Relaxed surfaces of MnAl3As4 (P-43m)

Miller indices refer to the conventional cell with roughly a = 5.7 Å. A slab's termination, or an adsorbate's site, needn't be the most stable one. Unless it was free, the lattice is the bulk crystal's, which may come from another functional.

A (100) slab (12 Al, 16 As and 4 Mn atoms, net moment 20 μB), relaxed in r2SCAN:
32
Lattice="5.695 0 0 0 11.3899 0 0 0 25.6699" pbc="T T F"
As 4.291 7.092 8.313
As 3.902 1.863 8.435
As 2.068 3.673 8.394
As 1.224 10.095 8.36
Al 2.781 8.543 9.459
Al 2.643 0.185 9.847
Mn 5.448 0.196 9.796
Al 3.105 5.478 9.79
Al 5.626 8.437 9.834
Al 0.152 2.967 9.866
As 1.583 7.096 11.188
As 4.097 9.919 11.282
As 4.433 4.239 11.433
As 1.326 1.441 11.498
Al 2.97 2.816 12.778
Mn 0.182 5.703 12.756
Mn 5.513 0.008 12.914
Al 2.725 8.511 12.891
As 4.369 7.136 14.172
As 1.262 9.934 14.237
As 1.598 4.224 14.387
As 4.112 1.401 14.482
Al 0.069 2.742 15.835
Al 3.052 5.88 15.823
Al 5.543 8.662 15.804
Mn 0.247 5.891 15.874
Al 2.59 11.173 15.88
Al 2.914 2.848 16.211
As 1.793 7.558 17.235
As 4.471 4.4 17.31
As 3.627 9.368 17.276
As 1.404 1.397 17.357

A (100) slab (12 Al, 16 As and 4 Mn atoms, net moment 16.3 μB), relaxed in r2SCAN with the first 16 atoms held:
32
Lattice="8.0539 0 0 0 8.0539 0 0 0 24.2373" pbc="T T F"
Al 2.013 2.013 9.987
Al 6.04 2.013 9.987
Al 2.013 6.04 9.987
Al 6.04 6.04 9.987
As 0 2.026 11.402
As 4.027 2.001 11.402
As 0 6.028 11.402
As 4.027 6.053 11.402
Mn 0 0 12.835
Al 4.027 0 12.835
Al 0 4.027 12.835
Mn 4.027 4.027 12.835
As 2.026 0 14.268
As 6.028 0 14.268
As 2.001 4.027 14.268
As 6.053 4.027 14.268
As 2.01 -0.001 8.426
As 6.043 -0.001 8.426
As 2.015 4.026 8.427
As 6.039 4.026 8.427
Al 4.027 0 9.725
Al 0 4.027 9.728
Mn 0 0.002 9.894
Mn 4.027 4.028 9.896
Al 2.136 2.004 15.727
Al 5.918 2.004 15.727
Al 1.891 6.031 15.727
Al 6.163 6.031 15.727
As 0 2.852 16.845
As 4.027 6.879 16.846
As 4.027 1.292 17.231
As 0 5.319 17.231

A (110) slab (9 Al, 12 As and 3 Mn atoms, net moment 12 μB), relaxed in r2SCAN with the first 8 atoms held:
24
Lattice="5.695 0 0 0 8.0539 0 0 0 24.3599" pbc="T T F"
As 1.433 0 11.167
Al 2.847 2.013 11.18
As 1.433 4.027 11.192
Al 2.847 6.04 11.18
Mn 0 0 13.193
As 4.262 2.026 13.193
Al 0 4.027 13.193
As 4.262 6.028 13.193
As 1.276 0 6.956
As 1.466 4.027 6.956
Al 2.488 1.969 7.662
Al 2.488 6.085 7.662
Mn 0.134 4.027 9.02
Al 0.056 0 9.104
As 4.338 2.022 9.218
As 4.338 6.032 9.218
As 1.523 0 15.182
As 1.469 4.027 15.18
Al 2.925 2.021 15.285
Al 2.925 6.033 15.285
Al 5.356 0 16.691
Mn 5.428 4.027 16.915
As 4.196 1.976 17.379
As 4.196 6.078 17.379

A (111) slab (12 Al, 16 As and 4 Mn atoms, net moment 15 μB), relaxed in r2SCAN with the first 16 atoms held:
32
Lattice="8.0539 0 0 4.0269 6.9749 0 0 0 24.9711" pbc="T T F"
As 2.001 1.155 10.428
As 6.053 1.155 10.428
As 8.054 4.65 10.449
As 4.027 4.664 10.428
Mn 4.027 2.325 11.255
Al 8.054 2.325 11.255
Al 6.04 5.812 11.255
Al 10.067 5.812 11.255
As 4.027 2.325 13.737
As 8.054 2.34 13.716
As 6.053 5.805 13.716
As 10.055 5.805 13.716
Mn 0 0 14.543
Al 4.027 0 14.543
Al 2.013 3.487 14.543
Al 6.04 3.487 14.543
As 0 0 6.756
As 6.062 3.5 7.439
As 10.046 3.5 7.439
As 8.054 6.95 7.439
Al 1.826 1.054 7.957
Al 6.228 1.054 7.957
Mn 8.054 4.65 7.994
Al 4.027 4.866 7.957
Mn 8.054 4.65 16.185
Al 2.013 1.162 16.677
Al 6.041 1.162 16.677
Al 4.027 4.651 16.677
As 6.083 3.512 17.116
As 10.024 3.512 17.116
As 8.054 6.925 17.116
As 0 0 17.326

A (211) slab (15 Al, 20 As and 5 Mn atoms, net moment 22 μB), relaxed in r2SCAN with the first 16 atoms held:
40
Lattice="8.0539 0 0 0 9.8639 0 0 0 24.7423" pbc="T T F"
Al 2.013 6.576 10.627
Al 6.04 6.576 10.627
As 2.001 9.037 10.62
As 6.053 9.037 10.62
Al 0 0 11.79
Mn 4.027 0 11.79
As 0 2.461 11.804
As 4.027 2.481 11.79
As 2.026 5.749 12.945
As 6.028 5.749 12.945
Al 2.013 3.288 12.952
Al 6.04 3.288 12.952
Mn 0 6.576 14.115
Al 4.027 6.576 14.115
As 4.027 9.037 14.129
As 0 9.057 14.115
As 0 9.33 6.939
As 4.027 9.693 6.94
Al 1.925 0.402 8.144
Al 6.129 0.402 8.144
As 2.004 2.807 8.302
As 6.05 2.807 8.302
Mn 4.027 8.311 8.916
Al 0 8.194 8.98
As 0 5.854 9.414
As 4.027 5.901 9.36
Mn 0 3.383 9.504
Al 4.027 3.418 9.514
As 2.074 2.426 15.282
As 5.98 2.426 15.282
Al 1.95 9.823 15.304
Al 6.104 9.823 15.304
Al 0 3.399 15.829
Mn 4.027 3.649 16.163
As 4.027 6.076 16.621
As 0 5.608 16.677
Al 1.852 7.077 17.007
Al 6.202 7.077 17.007
As 1.262 9.278 17.681
As 6.792 9.278 17.681
